Relaxed structures: I41/amd YSi2(101) on Fm-3m CoSi2(111)

5 cells of YSi2(101) on 12 of CoSi2(111), with [11-1] along [10-1]; the film is strained by +3.1% and −5.0% in the plane and +1.7% along its normal. The learned potential PET-MAD placed the film on the substrate, for up to three pairs of terminations. DFT then relaxed up to 6 Å on each side of the interface, with the rest of the substrate held and the rest of the film rigid, and the same atoms of each slab alone.

The interface (48 Co, 176 Si and 40 Y atoms), relaxed in r2SCAN+rVV10:
264
Lattice="7.5065 0 0 -3.7533 19.5026 0 0 0 40.32" pbc="T T F"
Si -0.005 2.168 6.79
Si 3.748 2.168 6.79
Si 1.871 5.418 6.79
Si 5.625 5.418 6.79
Si -0.005 8.669 6.79
Si 3.748 8.669 6.79
Si -1.882 11.919 6.79
Si 1.871 11.919 6.79
Si -0.005 15.17 6.79
Si 3.748 15.17 6.79
Si -1.882 18.42 6.79
Si 1.871 18.42 6.79
Co 3.749 -0.002 7.408
Co 7.502 -0.002 7.408
Co 1.873 3.248 7.408
Co 5.626 3.248 7.408
Co -0.004 6.499 7.408
Co 3.749 6.499 7.408
Co 1.873 9.749 7.408
Co 5.626 9.749 7.408
Co -0.004 13 7.408
Co 3.749 13 7.408
Co -1.881 16.25 7.408
Co 1.873 16.25 7.408
Si 1.873 1.083 8.184
Si 5.626 1.083 8.184
Si -0.004 4.333 8.184
Si 3.749 4.333 8.184
Si 1.873 7.584 8.184
Si 5.626 7.584 8.184
Si -0.004 10.834 8.184
Si 3.749 10.834 8.184
Si -1.88 14.085 8.184
Si 1.873 14.085 8.184
Si -0.004 17.335 8.184
Si 3.749 17.335 8.184
Si 3.75 0.002 9.708
Si 7.504 0.002 9.708
Si 1.874 3.252 9.708
Si 5.627 3.252 9.708
Si -0.003 6.502 9.708
Si 3.75 6.502 9.708
Si 1.874 9.753 9.708
Si 5.627 9.753 9.708
Si -0.003 13.003 9.708
Si 3.75 13.003 9.708
Si -1.879 16.254 9.708
Si 1.874 16.254 9.708
Co 1.87 1.084 10.481
Co 5.623 1.084 10.481
Co -0.007 4.334 10.481
Co 3.747 4.334 10.481
Co 1.87 7.585 10.481
Co 5.623 7.585 10.481
Co -0.007 10.835 10.481
Co 3.747 10.835 10.481
Co -1.883 14.085 10.481
Co 1.87 14.085 10.481
Co -0.007 17.336 10.481
Co 3.747 17.336 10.481
Si -0.003 2.168 11.248
Si 3.75 2.168 11.248
Si 1.873 5.418 11.248
Si 5.626 5.418 11.248
Si -0.003 8.669 11.248
Si 3.75 8.669 11.248
Si -1.88 11.919 11.248
Si 1.873 11.919 11.248
Si -0.003 15.17 11.248
Si 3.75 15.17 11.248
Si -1.88 18.42 11.248
Si 1.873 18.42 11.248
Si 1.884 1.121 12.776
Si 5.634 1.112 12.775
Si 0.013 4.373 12.777
Si 3.75 4.356 12.777
Si 1.888 7.637 12.796
Si 5.631 7.631 12.786
Si 0.006 10.873 12.788
Si 3.762 10.864 12.797
Si -1.868 14.077 12.777
Si 1.882 14.094 12.776
Si -0.003 17.37 12.781
Si 3.753 17.372 12.778
Co 0.017 2.197 13.531
Co 1.9 5.455 13.545
Co 5.616 5.454 13.529
Co 0.003 15.183 13.514
Co 3.766 15.175 13.504
Co -1.876 18.476 13.536
Co 3.755 2.184 13.551
Co 0 8.723 13.569
Co 3.77 8.702 13.597
Co -1.867 11.929 13.617
Co 1.883 11.946 13.586
Co 1.867 18.455 13.55
Si 5.641 3.279 14.228
Si 0.006 6.528 14.243
Si -1.876 16.287 14.224
Si 1.889 16.27 14.236
Si 3.753 0.023 14.329
Si 7.495 0.033 14.309
Si 1.886 3.285 14.312
Si 1.889 9.778 14.349
Si 0.009 13.036 14.33
Si 3.766 13.043 14.338
Si 3.759 6.529 14.355
Si -1.871 9.769 14.406
Si 0.014 15.197 15.747
Si 0.011 2.199 15.785
Si 3.778 2.163 15.811
Si 5.629 5.445 15.793
Si 1.881 5.453 15.82
Si 0.018 8.693 15.84
Si 1.927 12.004 15.845
Si 3.769 15.242 15.752
Si 1.873 18.449 15.807
Si -1.913 18.486 15.797
Si 3.775 8.691 15.884
Si -1.882 11.957 15.882
Co 5.683 3.272 16.505
Co -0.01 6.532 16.509
Co 1.919 16.276 16.503
Co -1.892 16.377 16.495
Co 1.906 3.274 16.648
Co 3.733 0.034 16.73
Co 7.462 0.029 16.652
Co 3.759 6.513 16.721
Co 1.9 9.785 16.668
Co 0.017 13.097 16.73
Co 3.786 13.082 16.7
Co -1.866 9.751 16.878
Si 1.79 1.113 17.088
Si 0.047 10.941 17.124
Si 0.033 17.248 17.13
Si 3.818 4.277 17.159
Si -1.905 14.337 17.203
Si 0.04 4.31 17.317
Si 3.692 10.926 17.326
Si 1.974 14.226 17.317
Si 3.706 17.353 17.347
Si 5.638 1.109 17.357
Si 5.673 7.495 17.367
Si 1.885 7.601 17.436
Si 0.176 6.276 18.671
Si 0.017 14.273 18.727
Si 5.552 3.1 18.755
Si 0.745 18.72 18.763
Si -0.68 9.691 18.888
Y -2.139 12.403 19.177
Y 4.037 8.954 19.385
Y 1.642 11.778 19.411
Y -1.728 16.798 19.437
Y 2.84 1.52 19.592
Y 3.191 5.448 19.604
Y 1.882 16.159 19.855
Si 5.758 6.713 20.041
Y 6.545 0.425 20.293
Y -0.16 4.277 20.617
Y 0.693 8.104 20.699
Si 4.747 3.026 20.993
Si -1.204 10.5 21.011
Si -0.557 14.36 20.959
Si 0.124 18.529 20.984
Si 3.112 13.426 21.542
Si 4.128 11.284 21.575
Si -2.737 15.083 21.558
Si -2.048 19.105 21.618
Si 2.541 3.618 21.76
Si 3.465 7.351 21.77
Si 3.925 17.339 21.809
Si 1.031 1.846 21.989
Si 2.604 9.614 22.012
Si 1.727 5.83 22.234
Si -0.641 6.444 22.499
Si 6.341 2.392 22.625
Si 0.439 10.373 22.624
Si 1.12 14.211 22.592
Si 1.815 18.069 22.564
Y 3.746 1.094 23.281
Y -1.449 12.764 23.283
Y -0.778 16.709 23.265
Y 4.535 4.981 23.36
Y 5.301 8.928 23.37
Y 0.115 0.063 24.21
Y 2.385 11.828 24.22
Y 3.09 15.729 24.218
Y 0.834 3.987 24.291
Y 1.558 7.94 24.3
Si 5.791 2.635 24.875
Si -0.965 6.535 24.875
Si -0.214 10.436 24.875
Si 0.537 14.336 24.875
Si 1.287 18.237 24.875
Si 3.605 3.266 25.509
Si 4.356 7.167 25.509
Si 5.106 11.067 25.509
Si -1.65 14.968 25.509
Si -0.899 18.868 25.509
Si 2.084 1.566 25.871
Si 2.835 5.466 25.871
Si 3.585 9.367 25.871
Si 4.336 13.268 25.871
Si -2.42 17.168 25.871
Si -0.106 2.191 26.501
Si 0.645 6.092 26.501
Si 1.396 9.992 26.501
Si 2.146 13.893 26.501
Si 2.897 17.793 26.501
Y 4.795 0.84 27.15
Y 5.545 4.741 27.15
Y -1.21 8.641 27.15
Y -0.46 12.542 27.15
Y 0.291 16.442 27.15
Y 1.866 3.721 28.112
Y 2.617 7.621 28.112
Y 3.368 11.522 28.112
Y 4.118 15.422 28.112
Y -2.637 19.323 28.112
Si 6.802 2.371 28.752
Si 0.046 6.271 28.752
Si 0.797 10.172 28.752
Si 1.547 14.072 28.752
Si 2.298 17.973 28.752
Si 4.628 2.995 29.398
Si 5.379 6.896 29.398
Si -1.377 10.796 29.398
Si -0.626 14.697 29.398
Si 0.124 18.597 29.398
Si 3.097 1.303 29.728
Si 3.847 5.203 29.728
Si 4.598 9.104 29.728
Si -2.158 13.004 29.728
Si -1.407 16.905 29.728
Si 0.93 1.936 30.389
Si 1.681 5.837 30.389
Si 2.432 9.737 30.389
Si 3.182 13.638 30.389
Si 3.933 17.538 30.389
Y 5.926 0.543 30.975
Y -0.83 4.443 30.975
Y -0.079 8.344 30.975
Y 0.671 12.244 30.975
Y 1.422 16.145 30.975
Y 2.999 3.433 31.999
Y 3.749 7.334 31.999
Y 4.5 11.234 31.999
Y -2.256 15.135 31.999
Y -1.505 19.035 31.999
Si 0.515 2.035 32.685
Si 1.266 5.935 32.685
Si 2.016 9.836 32.685
Si 2.767 13.736 32.685
Si 3.518 17.637 32.685
Si 5.807 2.639 33.225
Si -0.949 6.54 33.225
Si -0.198 10.44 33.225
Si 0.553 14.341 33.225
Si 1.303 18.241 33.225
Si 4.274 0.936 33.603
Si 5.024 4.837 33.603
Si 5.775 8.737 33.603
Si -0.981 12.637 33.603
Si -0.23 16.538 33.603

The strained slab of I41/amd YSi2(101) alone (80 Si and 40 Y atoms), relaxed in r2SCAN+rVV10:
120
Lattice="7.5065 0 0 -3.7533 19.5026 0 0 0 28" pbc="T T F"
Si 5.462 2.657 6.627
Si 6.212 6.558 6.627
Si -0.544 10.458 6.627
Si 0.207 14.359 6.627
Si 0.958 18.259 6.627
Y 3.094 1.155 7.317
Y 3.845 5.056 7.317
Y 4.596 8.956 7.317
Y -2.16 12.856 7.317
Y -1.41 16.757 7.317
Y 6.545 0.346 8.271
Y -0.211 4.247 8.271
Y 0.54 8.147 8.271
Y 1.291 12.048 8.271
Y 2.041 15.948 8.271
Si 4.86 2.775 8.866
Si 5.611 6.676 8.866
Si -1.145 10.576 8.866
Si -0.395 14.477 8.866
Si 0.356 18.377 8.866
Si 2.652 3.42 9.352
Si 3.402 7.321 9.352
Si 4.153 11.221 9.352
Si -2.603 15.121 9.352
Si -1.852 19.022 9.352
Si 1.163 1.713 9.703
Si 1.914 5.614 9.703
Si 2.664 9.514 9.703
Si 3.415 13.415 9.703
Si 4.166 17.315 9.703
Si 6.52 2.376 10.444
Si -0.236 6.277 10.444
Si 0.515 10.177 10.444
Si 1.265 14.078 10.444
Si 2.016 17.978 10.444
Y 3.868 1.008 11.072
Y 4.618 4.908 11.072
Y 5.369 8.809 11.072
Y -1.387 12.709 11.072
Y -0.636 16.61 11.072
Y 1.005 3.894 11.984
Y 1.756 7.795 11.984
Y 2.506 11.695 11.984
Y 3.257 15.596 11.984
Y -3.499 19.496 11.984
Si 5.851 2.581 12.658
Si -0.905 6.481 12.658
Si -0.154 10.382 12.658
Si 0.596 14.282 12.658
Si 1.347 18.183 12.658
Si 3.665 3.212 13.292
Si 4.415 7.112 13.292
Si 5.166 11.013 13.292
Si -1.59 14.913 13.292
Si -0.839 18.814 13.292
Si 2.144 1.512 13.654
Si 2.895 5.412 13.654
Si 3.645 9.313 13.654
Si 4.396 13.213 13.654
Si -2.36 17.114 13.654
Si -0.046 2.137 14.284
Si 0.705 6.038 14.284
Si 1.456 9.938 14.284
Si 2.206 13.839 14.284
Si 2.957 17.739 14.284
Y 4.855 0.786 14.933
Y 5.605 4.686 14.933
Y -1.151 8.587 14.933
Y -0.4 12.488 14.933
Y 0.351 16.388 14.933
Y 1.926 3.666 15.895
Y 2.677 7.567 15.895
Y 3.428 11.467 15.895
Y 4.178 15.368 15.895
Y -2.578 19.268 15.895
Si 6.862 2.316 16.535
Si 0.106 6.217 16.535
Si 0.857 10.117 16.535
Si 1.607 14.018 16.535
Si 2.358 17.918 16.535
Si 4.688 2.941 17.181
Si 5.439 6.841 17.181
Si -1.317 10.742 17.181
Si -0.566 14.642 17.181
Si 0.184 18.543 17.181
Si 3.156 1.248 17.511
Si 3.907 5.149 17.511
Si 4.658 9.049 17.511
Si -2.098 12.95 17.511
Si -1.348 16.85 17.511
Si 0.99 1.882 18.172
Si 1.741 5.782 18.172
Si 2.491 9.683 18.172
Si 3.242 13.583 18.172
Si 3.993 17.484 18.172
Y 5.986 0.488 18.758
Y -0.77 4.389 18.758
Y -0.019 8.289 18.758
Y 0.731 12.19 18.758
Y 1.482 16.09 18.758
Y 3.058 3.379 19.782
Y 3.809 7.279 19.782
Y 4.56 11.18 19.782
Y -2.196 15.081 19.782
Y -1.446 18.981 19.782
Si 0.575 1.98 20.468
Si 1.325 5.881 20.468
Si 2.076 9.781 20.468
Si 2.827 13.682 20.468
Si 3.577 17.582 20.468
Si 5.867 2.585 21.008
Si -0.889 6.486 21.008
Si -0.138 10.386 21.008
Si 0.612 14.286 21.008
Si 1.363 18.187 21.008
Si 4.333 0.882 21.387
Si 5.084 4.782 21.387
Si 5.835 8.683 21.387
Si -0.921 12.583 21.387
Si -0.171 16.484 21.387

The interface (48 Co, 176 Si and 40 Y atoms), relaxed in r2SCAN+rVV10:
264
Lattice="7.5065 0 0 -3.7533 19.5026 0 0 0 40.32" pbc="T T F"
Si -0.005 2.168 6.803
Si 3.748 2.168 6.803
Si 1.871 5.418 6.803
Si 5.625 5.418 6.803
Si -0.005 8.669 6.803
Si 3.748 8.669 6.803
Si -1.882 11.919 6.803
Si 1.871 11.919 6.803
Si -0.005 15.17 6.803
Si 3.748 15.17 6.803
Si -1.882 18.42 6.803
Si 1.871 18.42 6.803
Co 3.749 -0.002 7.42
Co 7.502 -0.002 7.42
Co 1.873 3.248 7.42
Co 5.626 3.248 7.42
Co -0.004 6.499 7.42
Co 3.749 6.499 7.42
Co 1.873 9.749 7.42
Co 5.626 9.749 7.42
Co -0.004 13 7.42
Co 3.749 13 7.42
Co -1.881 16.25 7.42
Co 1.873 16.25 7.42
Si 1.873 1.083 8.197
Si 5.626 1.083 8.197
Si -0.004 4.333 8.197
Si 3.749 4.333 8.197
Si 1.873 7.584 8.197
Si 5.626 7.584 8.197
Si -0.004 10.834 8.197
Si 3.749 10.834 8.197
Si -1.88 14.085 8.197
Si 1.873 14.085 8.197
Si -0.004 17.335 8.197
Si 3.749 17.335 8.197
Si 3.75 0.002 9.72
Si 7.504 0.002 9.72
Si 1.874 3.252 9.72
Si 5.627 3.252 9.72
Si -0.003 6.502 9.72
Si 3.75 6.502 9.72
Si 1.874 9.753 9.72
Si 5.627 9.753 9.72
Si -0.003 13.003 9.72
Si 3.75 13.003 9.72
Si -1.879 16.254 9.72
Si 1.874 16.254 9.72
Co 1.87 1.084 10.493
Co 5.623 1.084 10.493
Co -0.007 4.334 10.493
Co 3.747 4.334 10.493
Co 1.87 7.585 10.493
Co 5.623 7.585 10.493
Co -0.007 10.835 10.493
Co 3.747 10.835 10.493
Co -1.883 14.085 10.493
Co 1.87 14.085 10.493
Co -0.007 17.336 10.493
Co 3.747 17.336 10.493
Si -0.003 2.168 11.26
Si 3.75 2.168 11.26
Si 1.873 5.418 11.26
Si 5.626 5.418 11.26
Si -0.003 8.669 11.26
Si 3.75 8.669 11.26
Si -1.88 11.919 11.26
Si 1.873 11.919 11.26
Si -0.003 15.17 11.26
Si 3.75 15.17 11.26
Si -1.88 18.42 11.26
Si 1.873 18.42 11.26
Si 1.843 1.117 12.787
Si 5.609 1.106 12.803
Si -0.027 4.364 12.792
Si 3.731 4.35 12.783
Si 1.893 7.585 12.791
Si 5.63 7.612 12.791
Si 3.767 10.844 12.794
Si 0.024 10.868 12.791
Si -1.858 14.123 12.79
Si 1.895 14.116 12.795
Si -0.002 17.352 12.782
Si 3.745 17.354 12.778
Co 0.032 8.695 13.532
Co -1.856 11.947 13.54
Co -1.893 18.44 13.53
Co -0.027 2.204 13.585
Co 3.707 2.195 13.569
Co 1.87 5.413 13.591
Co 5.582 5.448 13.572
Co 3.757 8.672 13.578
Co 1.907 11.936 13.569
Co 0.02 15.204 13.595
Co 3.767 15.204 13.581
Co 1.872 18.411 13.575
Si -0.016 6.523 14.247
Si 3.748 0.013 14.269
Si 7.484 0.025 14.284
Si 5.59 3.279 14.314
Si -1.857 9.762 14.271
Si 1.905 9.763 14.335
Si 0.026 13.025 14.294
Si 3.787 13.021 14.301
Si -1.855 16.276 14.321
Si 1.833 3.266 14.376
Si 3.712 6.525 14.378
Si 1.891 16.263 14.378
Si -1.87 18.416 15.74
Si 3.706 2.202 15.817
Si 5.498 5.447 15.842
Si 0.055 8.68 15.784
Si -1.803 11.945 15.793
Si 1.956 11.924 15.822
Si 3.811 15.194 15.82
Si 1.828 18.427 15.848
Si -0.095 2.214 15.863
Si 1.832 5.4 15.86
Si 3.785 8.67 15.868
Si 0.025 15.238 15.87
Co -0.084 6.497 16.477
Co 3.725 0.002 16.551
Co 7.455 0.033 16.61
Co 5.525 3.266 16.616
Co -1.796 9.771 16.55
Co 0.059 13.033 16.617
Co 3.852 13.037 16.64
Co 1.933 9.79 16.706
Co -1.827 16.338 16.716
Co 3.642 6.528 16.795
Co 1.925 16.218 16.847
Co 1.781 3.256 16.887
Si 1.858 1.037 16.998
Si 3.748 17.412 17.112
Si -0.174 4.408 17.229
Si 3.892 10.862 17.231
Si 1.949 14.043 17.218
Si 5.544 1.118 17.292
Si 1.704 7.566 17.332
Si 5.605 7.587 17.285
Si 0.028 10.848 17.277
Si -1.78 14.163 17.341
Si 3.742 4.311 17.382
Si 0.043 17.448 17.407
Si -1.262 9.339 18.794
Si -0.083 12.853 18.847
Si 0.547 0.033 18.852
Si 3.84 13.53 18.89
Si -2.254 17.167 18.904
Si 2.216 2.012 19.043
Si 3.11 5.991 18.988
Si 2.566 9.991 18.966
Si 3.111 15.893 18.978
Si 1.475 4.253 19.054
Si 0.798 8.351 19.445
Si 0.972 16.511 19.514
Si -0.731 5.052 19.591
Si 5.985 0.839 19.681
Si 1.997 12.141 19.708
Y -0.378 19.036 20.221
Y 4.405 3.376 20.316
Y 5.043 7.309 20.513
Y 5.107 11.31 20.47
Y -1.369 14.991 20.488
Y 3.331 17.946 21.333
Y 0.441 2.419 21.363
Y 1.328 6.231 21.439
Si 0.169 12.566 21.359
Y 2.556 14.195 21.57
Y 1.935 10.113 21.712
Si 5.42 0.952 21.952
Si 6.27 4.879 21.973
Si -0.576 8.835 21.997
Si 0.797 16.618 21.958
Si 3.269 1.615 22.639
Si 4.097 5.493 22.678
Si 4.721 9.495 22.738
Si -1.95 13.274 22.71
Si -1.341 17.251 22.671
Si -2.11 19.458 22.888
Si 2.5 3.817 22.954
Si 3.245 7.696 23.043
Si -2.875 15.516 23.04
Si 3.867 11.727 23.148
Si 1.593 12.37 23.629
Si 7.021 0.6 23.672
Si 0.327 4.473 23.685
Si 1.012 8.319 23.715
Si 2.446 16.286 23.662
Y 5.177 3.144 24.338
Y 5.928 7.045 24.338
Y -0.828 10.946 24.338
Y -0.078 14.846 24.338
Y 0.673 18.747 24.338
Y 1.498 2.124 25.299
Y 2.249 6.025 25.299
Y 2.999 9.925 25.299
Y 3.75 13.826 25.299
Y -3.006 17.727 25.299
Si 6.398 0.772 25.943
Si -0.358 4.673 25.943
Si 0.392 8.573 25.943
Si 1.143 12.474 25.943
Si 1.894 16.374 25.943
Si 4.211 1.403 26.577
Si 4.962 5.304 26.577
Si 5.713 9.204 26.577
Si -1.043 13.105 26.577
Si -0.293 17.005 26.577
Si 3.441 3.604 26.94
Si 4.192 7.504 26.94
Si 4.942 11.405 26.94
Si -1.814 15.305 26.94
Si -1.063 19.206 26.94
Si 0.501 0.329 27.57
Si 1.251 4.229 27.57
Si 2.002 8.13 27.57
Si 2.753 12.03 27.57
Si 3.503 15.931 27.57
Y 6.152 2.878 28.219
Y -0.604 6.778 28.219
Y 0.147 10.679 28.219
Y 0.897 14.579 28.219
Y 1.648 18.48 28.219
Y 2.52 1.863 29.144
Y 3.27 5.764 29.144
Y 4.021 9.664 29.144
Y 4.771 13.565 29.144
Y -1.984 17.465 29.144
Si 7.395 0.514 29.796
Si 0.639 4.415 29.796
Si 1.39 8.316 29.796
Si 2.14 12.216 29.796
Si 2.891 16.117 29.796
Si 5.247 1.159 30.49
Si 5.998 5.06 30.49
Si -0.758 8.96 30.49
Si -0.007 12.861 30.49
Si 0.743 16.761 30.49
Si 4.481 3.367 30.792
Si 5.231 7.268 30.792
Si -1.524 11.168 30.792
Si -0.774 15.069 30.792
Si -0.023 18.969 30.792
Si 1.537 0.088 31.377
Si 2.287 3.988 31.377
Si 3.038 7.889 31.377
Si 3.788 11.789 31.377
Si -2.967 15.69 31.377
Y -0.199 2.566 32.025
Y 0.552 6.467 32.025
Y 1.302 10.367 32.025
Y 2.053 14.268 32.025
Y 2.804 18.168 32.025
Y 3.362 1.704 32.896
Y 4.113 5.605 32.896
Y 4.864 9.505 32.896
Y -1.892 13.406 32.896
Y -1.142 17.306 32.896
Si 0.974 0.221 33.613
Si 1.724 4.121 33.613
Si 2.475 8.022 33.613
Si 3.226 11.922 33.613
Si 3.976 15.823 33.613

The strained slab of I41/amd YSi2(101) alone (80 Si and 40 Y atoms), relaxed in r2SCAN+rVV10:
120
Lattice="7.5065 0 0 -3.7533 19.5026 0 0 0 28" pbc="T T F"
Si 2.05 1.963 6.632
Si 2.801 5.863 6.632
Si 3.551 9.764 6.632
Si 4.302 13.664 6.632
Si -2.454 17.565 6.632
Si 0.491 0.27 6.941
Si 1.242 4.17 6.941
Si 1.993 8.07 6.941
Si 2.743 11.971 6.941
Si 3.494 15.872 6.941
Si 5.81 0.846 7.537
Si 6.561 4.747 7.537
Si -0.195 8.647 7.537
Si 0.556 12.548 7.537
Si 1.306 16.448 7.537
Y 4.096 3.347 8.238
Y 4.846 7.247 8.238
Y -1.91 11.148 8.238
Y -1.159 15.048 8.238
Y -0.408 18.949 8.238
Y 0.36 2.37 9.254
Y 1.111 6.27 9.255
Y 1.862 10.171 9.254
Y 2.612 14.071 9.254
Y 3.363 17.972 9.254
Si 5.376 0.941 9.844
Si 6.126 4.842 9.844
Si -0.629 8.742 9.844
Si 0.121 12.643 9.844
Si 0.872 16.543 9.844
Si 3.206 1.601 10.455
Si 3.957 5.501 10.455
Si 4.708 9.402 10.455
Si -2.049 13.302 10.455
Si -1.298 17.203 10.455
Si 2.443 3.782 10.799
Si 3.194 7.682 10.799
Si 3.945 11.583 10.799
Si -2.811 15.483 10.799
Si -2.061 19.384 10.799
Si 7.036 0.549 11.464
Si 0.28 4.449 11.464
Si 1.031 8.35 11.464
Si 1.782 12.25 11.464
Si 2.532 16.151 11.464
Y 5.207 3.074 12.112
Y 5.958 6.975 12.112
Y -0.798 10.876 12.112
Y -0.047 14.776 12.112
Y 0.703 18.677 12.112
Y 1.528 2.054 13.074
Y 2.279 5.955 13.074
Y 3.029 9.855 13.074
Y 3.78 13.756 13.074
Y -2.976 17.656 13.074
Si 6.428 0.702 13.718
Si -0.328 4.603 13.718
Si 0.422 8.503 13.718
Si 1.173 12.403 13.718
Si 1.924 16.304 13.718
Si 4.242 1.333 14.352
Si 4.992 5.234 14.352
Si 5.743 9.134 14.352
Si -1.013 13.035 14.352
Si -0.262 16.935 14.352
Si 3.471 3.534 14.714
Si 4.222 7.434 14.714
Si 4.973 11.335 14.714
Si -1.783 15.235 14.714
Si -1.033 19.136 14.714
Si 0.531 0.258 15.344
Si 1.282 4.159 15.344
Si 2.032 8.059 15.344
Si 2.783 11.96 15.344
Si 3.534 15.86 15.344
Y 6.182 2.808 15.993
Y -0.574 6.708 15.993
Y 0.177 10.609 15.993
Y 0.928 14.509 15.993
Y 1.678 18.41 15.993
Y 2.55 1.793 16.919
Y 3.3 5.694 16.919
Y 4.051 9.594 16.919
Y 4.802 13.495 16.919
Y -1.954 17.395 16.919
Si -0.082 0.444 17.57
Si 0.669 4.345 17.57
Si 1.42 8.245 17.57
Si 2.171 12.146 17.57
Si 2.921 16.047 17.57
Si 5.277 1.089 18.265
Si 6.028 4.989 18.265
Si -0.728 8.89 18.265
Si 0.023 12.79 18.265
Si 0.773 16.691 18.265
Si 4.511 3.297 18.567
Si 5.262 7.197 18.567
Si -1.494 11.098 18.567
Si -0.744 14.999 18.567
Si 0.007 18.899 18.567
Si 1.567 0.018 19.152
Si 2.317 3.918 19.152
Si 3.068 7.819 19.152
Si 3.819 11.719 19.152
Si -2.937 15.62 19.152
Y -0.169 2.496 19.8
Y 0.582 6.397 19.8
Y 1.333 10.297 19.8
Y 2.083 14.198 19.8
Y 2.834 18.098 19.8
Y 3.392 1.634 20.671
Y 4.143 5.535 20.671
Y 4.894 9.435 20.671
Y -1.862 13.336 20.671
Y -1.111 17.236 20.671
Si 1.004 0.151 21.387
Si 1.755 4.051 21.387
Si 2.505 7.952 21.387
Si 3.256 11.852 21.387
Si 4.007 15.753 21.387
